Relaxed structures from a DFT study of a Ge dangling bond (backed by two Ge and one O) near the interface of SiO2 on Ge(001)

They can include metastable forms and reference structures, such as a clean host or a free molecule. Learned potentials proposed many of the starting structures, and made any amorphous part.

A reaction's end (Ge96H5O71Si30, net moment 1 μB), relaxed in r2SCAN:
202
Lattice="11.3532 0 0 0 11.3532 0 -0.0758 -0.4005 28.642" pbc="T T T"
O 11.328 5.699 0.373
O 5.638 11.216 0.367
Ge 9.825 10.115 0.639
Ge 6.927 6.86 0.802
Ge 10.266 4.377 0.888
Ge 3.64 3.69 1.049
Ge 4.503 10.044 1.042
Ge 6.693 1.112 1.051
Ge 1.996 1.846 1.101
Ge 1.13 6.792 1.154
Ge 8.422 5.461 2.16
Ge 11.164 8.578 2.158
Ge 0.047 2.736 2.296
Ge 5.643 8.332 2.312
Ge 8.433 11.268 2.276
Ge 5.455 2.725 2.364
Ge 2.7 5.461 2.435
Ge 2.85 11.29 2.368
Ge 9.808 7.02 3.583
Ge 1.323 9.839 3.647
Ge 9.889 1.327 3.659
Ge 7.015 4.109 3.662
Ge 4.181 6.938 3.712
Ge 7.085 9.77 3.718
Ge 4.216 1.267 3.88
Ge 1.312 4.109 3.885
Ge 8.446 2.715 5.093
Ge 5.627 5.539 5.116
Ge 11.211 5.616 5.112
Ge 2.735 8.393 5.079
Ge 8.467 8.358 5.136
Ge 11.288 11.247 5.102
Ge 2.765 2.687 5.243
Ge 5.66 11.175 5.178
Ge 9.822 4.17 6.529
Ge 1.325 6.989 6.537
Ge 7.021 6.961 6.546
Ge 4.161 9.78 6.537
Ge 9.884 9.805 6.531
Ge 1.32 1.274 6.591
Ge 7.064 1.284 6.554
Ge 4.212 4.137 6.573
Ge 11.257 2.745 7.937
Ge 5.585 8.366 7.944
Ge 5.625 2.7 7.972
Ge 2.761 5.56 7.951
Ge 8.421 5.555 7.982
Ge 11.284 8.403 7.979
Ge 2.751 11.2 7.974
Ge 8.466 11.213 7.96
Ge 4.182 1.273 9.373
Ge 9.869 1.311 9.351
Ge 1.342 4.133 9.372
Ge 7.023 4.125 9.403
Ge 4.18 6.965 9.382
Ge 9.85 6.977 9.396
Ge 1.338 9.809 9.419
Ge 7.003 9.793 9.351
Ge 11.268 -0.077 10.792
Ge 2.757 2.691 10.784
Ge 8.451 2.688 10.782
Ge 5.587 5.542 10.805
Ge 11.286 5.552 10.797
Ge 2.78 8.383 10.803
Ge 8.408 8.405 10.799
Ge 5.592 11.195 10.786
Ge 1.343 1.296 12.246
Ge 7.032 1.251 12.178
Ge 4.169 4.099 12.21
Ge 9.88 4.089 12.191
Ge 1.355 6.981 12.213
Ge 6.989 6.978 12.229
Ge 4.174 9.801 12.247
Ge 9.8 9.893 12.183
Ge 11.274 8.507 13.501
Ge 5.624 2.646 13.57
Ge 2.768 5.519 13.626
Ge 8.437 5.509 13.553
Ge 2.733 -0.153 13.676
Ge 8.379 -0.111 13.706
Ge 11.27 2.692 13.671
Ge 5.555 8.373 13.691
Ge 9.912 6.99 14.806
Ge 4.201 1.265 15.03
Ge 7.033 4.067 14.959
Ge 9.819 1.306 15.14
Ge 4.115 6.957 15.116
Ge 1.318 9.78 15.11
Ge 6.962 9.779 15.137
Ge 1.091 3.983 15.421
Ge 0.368 6.207 16.216
Ge 3.121 3 16.337
Ge 5.505 5.336 16.33
Ge 8.696 8.473 16.261
Ge 8.732 3.096 16.41
Ge 2.218 7.877 16.356
Ge 5.532 -0.127 16.53
Ge 10.994 10.954 16.5
H 0.323 3.197 16.551
H 9.704 4.259 16.567
O 9.952 9.567 16.813
O 4.261 4.223 16.924
O 6.622 0.979 17.376
O 6.525 5.696 17.753
O 10.867 6.08 17.784
O 8.285 7.701 17.784
H 2.499 8.203 17.82
O 4.586 10.416 17.821
O 2.568 2.323 17.895
O 8.34 2.732 18.11
O 5.7 8.076 18.138
O 11.282 0.01 18.21
Si 6.961 7.094 18.458
Si 7.028 1.937 18.619
O 1.303 4.516 18.724
Si 5.169 9.379 18.931
O 5.847 2.957 19
Si 2.251 3.282 19.151
Si 0.176 5.584 19.171
O 8.96 10.575 19.349
Si 10.564 10.736 19.529
O 6.413 10.007 19.723
O 3.57 3.962 19.761
O 0.851 6.863 19.905
O 11.1 9.249 19.869
O 7.299 1.105 19.971
O 4.06 8.892 19.981
O 10.432 4.882 20.11
O 7.298 7.029 20.061
Si 5.096 3.748 20.168
Si 7.642 10.903 20.213
O 1.588 2.424 20.35
O 5.647 5.221 20.434
O 10.866 0.358 20.783
Si 0.517 8.186 20.775
Si 6.915 5.881 21.149
O 9.57 2.618 21.219
Si 9.603 4.233 21.325
O 8.102 4.8 21.274
O 1.873 8.882 21.329
Si 3.412 8.396 21.369
O 3.389 6.771 21.487
O 5.181 3.003 21.606
O 7.862 10.639 21.785
Si 10.459 1.44 21.904
Si 1.625 2.905 21.901
O 1.674 4.553 21.863
O 11.063 7.686 22.098
Si 2.677 5.696 22.482
O 0.381 2.158 22.59
O 6.495 6.374 22.645
O 4.203 9.078 22.607
O 2.914 2.429 22.733
O 10.327 4.602 22.731
Si 4.275 3.28 22.922
O 9.672 0.67 23.092
Si 8.183 0.062 23.167
O 3.877 4.839 23.17
O 7.175 1.303 23.398
O 1.775 6.595 23.486
O 4.863 0.141 23.576
Si 0.367 7.412 23.562
Si 4.353 10.003 23.927
O 8.336 5.345 24.143
Si 5.801 1.273 24.243
O 5.095 2.72 24.175
Si 9.924 5.151 24.191
Si 7.064 6.311 24.173
O 0.615 8.851 24.242
O 10.688 6.549 24.45
O 7.966 10.364 24.374
O 7.534 7.799 24.555
O 2.907 10.174 24.612
O 5.489 9.382 24.914
Si 7.09 9.237 25.13
Si 1.624 9.499 25.308
O 10.234 4.14 25.419
O 6.13 5.713 25.38
O 6.105 1 25.817
O 8.305 2.445 26.066
O 0.798 10.579 26.199
O 2.188 8.313 26.256
Si 9.208 3.69 26.591
H 9.643 7.909 26.64
O 7.5 9.277 26.706
Si 6.888 2.053 26.769
Si 6.537 4.977 26.789
O 6.018 3.437 26.861
O 8.169 4.917 26.937
Si 8.648 8.5 27.562
Si 2.434 8.353 27.846
Si 0.806 10.86 27.799
O 9.947 3.234 27.946
O 1.674 0.843 28.072
O 5.932 5.763 28.08
O 7.229 1.462 28.219
O 3.94 8.814 28.192
H 3.918 3.647 28.257
O 2.077 6.913 28.446
O 1.451 9.508 28.479
O 10.739 -0.316 28.552
O 8.057 7.415 28.583

A reaction's end (Ge96H5O71Si30, net moment 1 μB), relaxed in r2SCAN:
202
Lattice="11.3532 0 0 0 11.3532 0 -0.0758 -0.4005 28.642" pbc="T T T"
O 11.326 5.686 0.372
O 5.636 11.21 0.368
Ge 9.834 10.107 0.645
Ge 6.927 6.856 0.807
Ge 10.264 4.366 0.896
Ge 3.641 3.678 1.046
Ge 4.505 10.034 1.046
Ge 6.689 1.108 1.05
Ge 1.997 1.834 1.096
Ge 1.13 6.779 1.149
Ge 8.421 5.453 2.163
Ge 11.169 8.566 2.158
Ge 0.049 2.725 2.296
Ge 5.645 8.325 2.317
Ge 8.436 11.265 2.272
Ge 5.452 2.715 2.369
Ge 2.701 5.451 2.43
Ge 2.849 11.28 2.367
Ge 9.809 7.01 3.583
Ge 1.325 9.828 3.648
Ge 9.89 1.317 3.66
Ge 7.014 4.101 3.665
Ge 4.18 6.928 3.71
Ge 7.089 9.765 3.716
Ge 4.213 1.256 3.88
Ge 1.314 4.1 3.882
Ge 8.447 2.704 5.092
Ge 5.624 5.53 5.116
Ge 11.211 5.603 5.109
Ge 2.736 8.38 5.078
Ge 8.467 8.35 5.133
Ge 11.287 11.234 5.101
Ge 2.764 2.678 5.241
Ge 5.66 11.166 5.176
Ge 9.824 4.157 6.527
Ge 1.325 6.975 6.535
Ge 7.02 6.955 6.542
Ge 4.162 9.769 6.532
Ge 9.883 9.791 6.531
Ge 1.319 1.265 6.586
Ge 7.066 1.272 6.553
Ge 4.211 4.124 6.571
Ge 11.257 2.73 7.939
Ge 2.759 5.544 7.948
Ge 5.586 8.36 7.943
Ge 5.627 2.69 7.968
Ge 8.418 5.542 7.971
Ge 11.282 8.386 7.977
Ge 2.751 11.193 7.963
Ge 8.464 11.199 7.96
Ge 4.188 1.258 9.365
Ge 9.864 1.298 9.351
Ge 1.345 4.116 9.375
Ge 7.024 4.118 9.398
Ge 4.181 6.953 9.37
Ge 9.845 6.955 9.389
Ge 1.336 9.802 9.403
Ge 7.002 9.785 9.36
Ge 11.264 -0.096 10.786
Ge 2.772 2.67 10.782
Ge 8.446 2.677 10.78
Ge 5.59 5.535 10.797
Ge 11.275 5.529 10.793
Ge 2.778 8.38 10.774
Ge 8.405 8.38 10.796
Ge 5.591 11.193 10.794
Ge 1.354 1.268 12.233
Ge 7.026 1.258 12.194
Ge 4.197 4.084 12.2
Ge 9.872 4.065 12.2
Ge 1.355 6.979 12.165
Ge 6.987 6.963 12.236
Ge 4.172 9.78 12.232
Ge 9.799 9.864 12.178
Ge 11.279 8.478 13.492
Ge 5.649 2.663 13.622
Ge 2.762 5.518 13.551
Ge 8.429 5.487 13.563
Ge 2.729 -0.191 13.665
Ge 8.37 -0.133 13.695
Ge 11.29 2.665 13.664
Ge 5.55 8.372 13.694
Ge 9.894 6.979 14.797
Ge 4.162 1.265 15.007
Ge 1.298 4.203 15.028
Ge 9.868 1.252 15.121
Ge 7.093 4.077 15.066
Ge 4.09 6.932 15.061
Ge 1.318 9.735 15.113
Ge 6.922 9.802 15.16
Ge 3.001 2.987 16.243
Ge 0.338 6.149 16.197
Ge 8.646 8.447 16.237
Ge 5.42 5.312 16.324
Ge 2.204 7.82 16.339
Ge 8.918 3.086 16.436
Ge 10.975 10.877 16.502
Ge 5.487 -0.072 16.555
O 4.204 4.141 16.85
O 9.911 9.509 16.841
O 6.588 1.019 17.401
O 8.199 7.557 17.691
O 2.41 2.325 17.786
O 10.88 5.965 17.779
H 2.517 8.137 17.798
O 6.175 5.788 17.855
O 4.523 10.55 17.879
O 8.547 2.509 18.081
O 5.722 8.278 18.062
O 11.228 -0.032 18.206
H 8.815 5.318 18.335
Si 6.831 7.149 18.434
Si 7.142 1.919 18.624
H 8.306 4.835 18.571
O 1.439 4.592 18.734
Si 5.117 9.479 18.95
O 6.123 3.098 19.014
Si 2.295 3.271 19.088
Si 0.248 5.582 19.177
O 8.891 10.499 19.351
Si 10.492 10.733 19.53
O 3.698 3.81 19.635
O 6.308 10.08 19.836
O 0.847 6.926 19.854
O 4.009 8.885 19.947
O 7.339 1.104 19.997
O 7.148 7.123 20.043
O 11.06 9.282 19.95
Si 5.198 3.724 20.161
O 10.57 4.846 20.16
O 1.614 2.429 20.287
Si 7.616 10.893 20.257
O 5.645 5.203 20.555
O 10.747 0.435 20.727
Si 0.51 8.199 20.795
Si 6.907 5.966 21.166
O 9.492 2.697 21.275
O 8.192 4.995 21.254
Si 9.639 4.308 21.356
Si 3.404 8.405 21.359
O 1.864 8.891 21.356
O 3.389 6.781 21.471
O 5.21 2.926 21.575
Si 1.638 2.909 21.836
O 1.719 4.555 21.794
O 7.886 10.633 21.822
Si 10.409 1.499 21.886
O 11.085 7.634 22.109
O 0.374 2.192 22.514
Si 2.705 5.683 22.458
O 4.217 9.081 22.586
O 2.915 2.418 22.681
O 6.521 6.455 22.673
O 10.368 4.64 22.767
Si 4.289 3.248 22.874
O 9.683 0.709 23.1
O 3.913 4.815 23.113
Si 8.204 0.079 23.193
O 7.185 1.312 23.411
O 1.799 6.547 23.49
O 4.88 0.134 23.559
Si 0.4 7.384 23.573
Si 4.379 9.996 23.913
Si 5.802 1.271 24.238
O 5.082 2.708 24.154
Si 9.943 5.168 24.226
O 8.355 5.364 24.153
Si 7.094 6.348 24.195
O 0.663 8.835 24.221
O 8.002 10.391 24.411
O 10.721 6.557 24.496
O 7.594 7.82 24.601
O 2.941 10.163 24.616
O 5.523 9.378 24.892
Si 7.12 9.257 25.15
Si 1.654 9.486 25.302
O 10.236 4.141 25.443
O 6.148 5.744 25.388
O 6.092 1.004 25.815
O 8.297 2.444 26.069
O 0.818 10.563 26.19
O 2.21 8.298 26.253
Si 9.203 3.683 26.605
H 9.637 7.921 26.644
O 7.501 9.303 26.734
Si 6.875 2.059 26.765
O 6.009 3.447 26.839
Si 6.537 4.986 26.791
O 8.168 4.913 26.951
Si 8.647 8.505 27.574
Si 2.443 8.336 27.844
Si 0.815 10.844 27.791
O 9.935 3.216 27.959
O 1.68 0.829 28.067
O 5.928 5.758 28.088
O 7.205 1.477 28.22
O 3.947 8.795 28.199
H 3.923 3.631 28.254
O 2.075 6.896 28.439
O 10.746 -0.332 28.538
O 1.458 9.492 28.473
O 8.053 7.409 28.582

A reaction's end (Ge96H5O71Si30, net moment 1 μB), relaxed in r2SCAN:
202
Lattice="11.3532 0 0 0 11.3532 0 -0.0758 -0.4005 28.642" pbc="T T T"
O 11.338 5.692 0.368
O 5.645 11.209 0.366
Ge 9.83 10.103 0.649
Ge 6.935 6.861 0.802
Ge 10.274 4.37 0.882
Ge 6.699 1.107 1.046
Ge 3.646 3.684 1.048
Ge 4.51 10.039 1.042
Ge 2.003 1.841 1.103
Ge 1.137 6.783 1.154
Ge 8.431 5.459 2.153
Ge 11.172 8.568 2.162
Ge 0.052 2.73 2.295
Ge 5.649 8.327 2.314
Ge 8.436 11.262 2.279
Ge 5.463 2.719 2.362
Ge 2.706 5.454 2.436
Ge 2.858 11.285 2.368
Ge 9.814 7.01 3.584
Ge 1.333 9.832 3.647
Ge 9.897 1.318 3.659
Ge 7.026 4.106 3.657
Ge 4.188 6.932 3.712
Ge 7.089 9.765 3.72
Ge 4.223 1.261 3.879
Ge 1.318 4.102 3.884
Ge 8.455 2.709 5.09
Ge 5.637 5.533 5.113
Ge 11.216 5.606 5.113
Ge 2.744 8.386 5.079
Ge 8.472 8.351 5.134
Ge 11.296 11.239 5.101
Ge 2.771 2.68 5.242
Ge 5.665 11.169 5.18
Ge 9.835 4.154 6.534
Ge 1.329 6.982 6.532
Ge 7.029 6.955 6.547
Ge 4.17 9.773 6.54
Ge 9.892 9.794 6.528
Ge 1.329 1.266 6.591
Ge 7.072 1.28 6.551
Ge 4.222 4.129 6.568
Ge 2.764 5.55 7.938
Ge 5.59 8.357 7.949
Ge 5.632 2.694 7.971
Ge 11.268 2.725 7.95
Ge 8.434 5.546 7.976
Ge 11.294 8.396 7.98
Ge 2.759 11.196 7.975
Ge 8.473 11.205 7.95
Ge 7.016 9.79 9.346
Ge 4.193 1.265 9.376
Ge 9.874 1.283 9.36
Ge 1.363 4.12 9.372
Ge 7.037 4.122 9.394
Ge 4.167 6.957 9.374
Ge 9.867 6.96 9.393
Ge 1.345 9.808 9.42
Ge 11.271 -0.106 10.819
Ge 2.775 2.682 10.798
Ge 8.46 2.678 10.775
Ge 5.581 5.53 10.778
Ge 11.309 5.537 10.795
Ge 2.774 8.385 10.803
Ge 8.425 8.396 10.782
Ge 5.606 11.19 10.785
Ge 7.044 1.249 12.178
Ge 4.22 4.08 12.212
Ge 9.902 4.069 12.179
Ge 1.374 6.966 12.215
Ge 6.974 6.984 12.176
Ge 4.184 9.797 12.239
Ge 9.819 9.83 12.217
Ge 1.344 1.294 12.258
Ge 8.409 5.498 13.454
Ge 5.66 2.633 13.613
Ge 2.822 5.528 13.59
Ge 11.272 8.422 13.575
Ge 2.739 -0.162 13.665
Ge 8.408 -0.115 13.68
Ge 11.293 2.705 13.715
Ge 5.583 8.385 13.681
Ge 4.162 1.282 15.035
Ge 7.121 4.06 14.971
Ge 9.739 6.818 15.002
Ge 9.855 1.255 15.143
Ge 1.35 4.239 15.072
Ge 4.179 6.946 15.098
Ge 1.355 9.748 15.11
Ge 6.948 9.841 15.119
H 9.223 5.821 16.131
Ge 0.469 6.239 16.229
Ge 3.065 3.038 16.301
Ge 5.546 5.305 16.325
Ge 8.641 8.541 16.277
Ge 8.828 3.039 16.434
Ge 2.317 7.893 16.37
Ge 5.503 -0.094 16.526
Ge 11.039 10.92 16.496
H 9.988 4.01 16.641
O 9.972 9.553 16.802
O 4.268 4.208 16.893
O 6.603 1.01 17.363
O 2.461 2.353 17.832
O 6.545 5.709 17.754
O 10.941 6.135 17.783
O 8.202 7.826 17.824
H 2.594 8.226 17.833
O 4.583 10.429 17.822
O 8.374 2.698 18.121
O -0.034 -0.007 18.203
O 5.602 8.035 18.182
Si 6.918 7.118 18.476
Si 7.034 1.944 18.615
O 1.263 4.509 18.753
Si 5.148 9.389 18.938
O 5.891 3.005 18.993
Si 2.229 3.28 19.132
Si 0.177 5.615 19.191
O 8.972 10.617 19.322
Si 10.576 10.749 19.521
O 3.575 3.957 19.676
O 6.443 9.978 19.678
O 0.861 6.878 19.941
O 11.084 9.258 19.887
O 7.261 1.095 19.964
O 4.041 8.979 20.023
Si 5.084 3.76 20.147
O 10.387 4.944 20.101
O 7.273 7.034 20.074
Si 7.645 10.9 20.188
O 1.627 2.406 20.351
O 5.609 5.234 20.457
O 10.876 0.386 20.762
Si 0.506 8.205 20.799
O 9.57 2.645 21.19
Si 6.888 5.888 21.162
Si 9.582 4.26 21.315
O 8.071 4.8 21.283
Si 3.398 8.429 21.392
O 1.856 8.906 21.362
O 3.384 6.8 21.479
O 5.133 2.992 21.573
O 1.688 4.56 21.828
O 7.867 10.63 21.76
Si 10.453 1.464 21.881
Si 1.63 2.912 21.895
O 11.044 7.701 22.114
Si 2.677 5.709 22.462
O 0.37 2.185 22.573
O 4.187 9.079 22.646
O 10.314 4.623 22.72
O 6.481 6.386 22.66
O 2.897 2.445 22.766
Si 4.267 3.29 22.912
Si 8.181 0.062 23.14
O 9.664 0.686 23.061
O 3.88 4.854 23.149
O 7.167 1.299 23.369
O 1.765 6.589 23.473
O 4.847 0.156 23.574
Si 0.363 7.415 23.568
Si 4.349 10.021 23.952
O 8.331 5.358 24.147
Si 5.802 1.283 24.226
O 5.113 2.74 24.152
Si 9.917 5.159 24.188
Si 7.056 6.321 24.184
O 0.625 8.852 24.246
O 7.974 10.368 24.351
O 10.688 6.552 24.459
O 7.525 7.809 24.571
O 2.908 10.195 24.647
O 5.497 9.413 24.931
Si 7.099 9.256 25.132
Si 1.624 9.501 25.321
O 10.229 4.139 25.408
O 6.127 5.718 25.391
O 6.108 1.007 25.798
O 8.306 2.443 26.059
O 0.783 10.569 26.213
O 2.188 8.308 26.262
Si 9.21 3.688 26.586
H 9.65 7.911 26.636
O 7.528 9.31 26.703
Si 6.89 2.05 26.761
Si 6.538 4.974 26.794
O 6.019 3.434 26.858
O 8.17 4.912 26.939
Si 8.659 8.507 27.557
Si 0.806 10.853 27.812
O 9.953 3.231 27.938
Si 2.44 8.348 27.851
O 1.676 0.837 28.075
O 5.933 5.75 28.092
O 7.228 1.453 28.208
O 3.946 8.811 28.191
H 3.919 3.639 28.254
O 2.087 6.907 28.451
O 1.457 9.501 28.487
O 10.745 -0.322 28.573
O 8.045 7.419 28.561

A reaction's end (Ge96H5O71Si30, net moment 1 μB), relaxed in r2SCAN:
202
Lattice="11.3532 0 0 0 11.3532 0 -0.0758 -0.4005 28.642" pbc="T T T"
O 11.336 5.696 0.363
O 5.64 11.221 0.371
Ge 9.822 10.117 0.636
Ge 6.939 6.864 0.795
Ge 10.271 4.376 0.879
Ge 3.645 3.696 1.045
Ge 6.693 1.117 1.055
Ge 2.002 1.851 1.1
Ge 1.133 6.793 1.147
Ge 4.509 10.047 1.05
Ge 8.43 5.464 2.156
Ge 11.167 8.581 2.151
Ge 0.053 2.742 2.294
Ge 5.657 8.337 2.31
Ge 8.438 11.276 2.276
Ge 5.458 2.733 2.364
Ge 2.706 5.469 2.429
Ge 2.855 11.297 2.37
Ge 9.816 7.025 3.58
Ge 1.327 9.843 3.642
Ge 9.896 1.332 3.657
Ge 7.022 4.116 3.66
Ge 4.19 6.946 3.707
Ge 7.094 9.778 3.718
Ge 4.221 1.276 3.881
Ge 1.319 4.119 3.879
Ge 8.454 2.722 5.09
Ge 5.635 5.548 5.113
Ge 11.222 5.625 5.109
Ge 2.744 8.401 5.074
Ge 8.476 8.367 5.132
Ge 11.294 11.253 5.099
Ge 2.771 2.7 5.24
Ge 5.669 11.186 5.176
Ge 9.835 4.176 6.522
Ge 1.336 6.999 6.535
Ge 7.033 6.97 6.541
Ge 4.171 9.791 6.531
Ge 9.891 9.812 6.53
Ge 1.327 1.285 6.583
Ge 7.072 1.294 6.555
Ge 4.219 4.148 6.571
Ge 11.267 2.752 7.936
Ge 5.596 8.376 7.936
Ge 5.633 2.715 7.971
Ge 2.77 5.571 7.951
Ge 8.438 5.563 7.972
Ge 11.296 8.415 7.979
Ge 2.765 11.221 7.962
Ge 8.474 11.222 7.961
Ge 4.191 1.29 9.375
Ge 9.876 1.323 9.353
Ge 1.354 4.138 9.372
Ge 7.041 4.141 9.394
Ge 4.196 6.978 9.376
Ge 9.868 6.977 9.392
Ge 1.353 9.836 9.403
Ge 7.011 9.8 9.351
Ge 5.604 -0.144 10.784
Ge 11.283 -0.062 10.79
Ge 2.769 2.707 10.797
Ge 8.455 2.7 10.783
Ge 5.612 5.555 10.795
Ge 11.3 5.552 10.801
Ge 2.794 8.415 10.777
Ge 8.418 8.402 10.789
Ge 7.052 1.258 12.19
Ge 4.214 4.115 12.202
Ge 9.876 4.098 12.201
Ge 1.394 7.001 12.173
Ge 7.005 6.99 12.235
Ge 4.181 9.822 12.241
Ge 9.813 9.897 12.165
Ge 1.347 1.312 12.26
Ge 11.282 8.489 13.468
Ge 5.627 2.634 13.588
Ge 8.433 5.507 13.573
Ge 2.854 5.603 13.58
Ge 2.734 -0.14 13.683
Ge 8.435 -0.093 13.695
Ge -0.022 2.776 13.685
Ge 5.584 8.42 13.681
Ge 9.921 6.997 14.802
Ge 7.052 4.033 14.985
Ge 1.392 4.287 15.02
Ge 4.173 1.284 15.059
Ge 4.167 7.011 15.114
Ge 1.306 9.761 15.075
Ge 6.986 9.828 15.119
Ge 10.393 1.745 15.71
Ge 0.392 6.213 16.196
Ge 8.666 8.463 16.243
Ge 3.043 3.041 16.308
Ge 5.492 5.321 16.314
Ge 2.237 7.892 16.342
Ge 5.549 -0.099 16.534
H 0.202 2.271 16.618
Ge 8.747 3.285 16.58
Ge 11.012 10.878 16.554
H 9.498 4.593 16.815
O 9.871 9.586 16.846
O 4.199 4.258 16.895
O 6.654 1.003 17.37
O 6.489 5.665 17.758
O 10.884 6.115 17.762
O 8.252 7.663 17.752
H 2.506 8.241 17.803
O 4.623 10.428 17.829
O 2.489 2.355 17.857
O 8.289 2.803 18.232
O 5.676 8.051 18.151
O 0.018 -0.131 18.267
Si 6.936 7.064 18.452
Si 6.982 1.95 18.644
O 1.224 4.492 18.714
Si 5.179 9.373 18.934
O 5.758 2.938 18.974
Si 2.205 3.29 19.14
Si 0.137 5.592 19.164
O 8.963 10.666 19.351
Si 10.567 10.705 19.578
O 3.521 4 19.723
O 6.447 9.962 19.72
O 0.83 6.849 19.914
O 7.207 1.102 19.994
O 7.298 6.988 20.049
O 4.053 8.918 19.984
O 10.983 9.192 19.961
Si 5.037 3.751 20.146
O 10.364 4.909 20.085
Si 7.629 10.916 20.218
O 1.59 2.425 20.361
O 5.614 5.21 20.436
O 10.901 0.34 20.814
Si 0.489 8.154 20.808
Si 6.895 5.853 21.145
O 9.58 2.602 21.194
Si 9.574 4.218 21.308
O 8.059 4.747 21.28
O 1.848 8.883 21.311
Si 3.393 8.409 21.361
O 3.373 6.782 21.48
O 5.12 2.984 21.572
O 7.866 10.642 21.786
Si 10.464 1.437 21.911
Si 1.616 2.914 21.912
O 1.67 4.562 21.869
O 11.075 7.628 22.139
Si 2.682 5.701 22.483
O 0.371 2.173 22.601
O 6.489 6.365 22.639
O 4.178 9.086 22.604
O 10.306 4.598 22.709
O 2.892 2.438 22.765
Si 4.263 3.278 22.915
O 9.668 0.676 23.099
Si 8.181 0.064 23.17
O 3.889 4.843 23.154
O 7.172 1.304 23.396
O 1.805 6.589 23.517
O 4.854 0.146 23.568
Si 0.384 7.381 23.6
Si 4.341 10.011 23.923
O 8.339 5.353 24.14
Si 5.796 1.275 24.236
O 5.104 2.728 24.157
Si 9.921 5.128 24.182
Si 7.062 6.312 24.166
O 0.612 8.831 24.264
O 7.961 10.368 24.377
O 10.714 6.503 24.48
O 7.525 7.804 24.541
O 2.895 10.187 24.608
O 5.48 9.387 24.906
Si 7.081 9.238 25.125
Si 1.624 9.501 25.314
O 10.222 4.097 25.395
O 6.132 5.715 25.376
O 6.088 1.001 25.812
O 8.295 2.426 26.066
O 0.794 10.578 26.204
O 2.207 8.322 26.26
Si 9.205 3.67 26.582
H 9.651 7.933 26.623
O 7.489 9.27 26.703
Si 6.875 2.048 26.766
Si 6.541 4.975 26.783
O 6.013 3.437 26.852
O 8.173 4.903 26.926
Si 8.65 8.504 27.551
Si 0.808 10.862 27.803
O 9.951 3.227 27.938
Si 2.444 8.358 27.85
O 1.675 0.846 28.072
O 5.942 5.761 28.077
O 7.216 1.464 28.218
O 3.948 8.814 28.202
H 3.922 3.649 28.252
O 2.08 6.915 28.441
O 1.459 9.512 28.482
O 10.742 -0.315 28.555
O 8.076 7.399 28.562
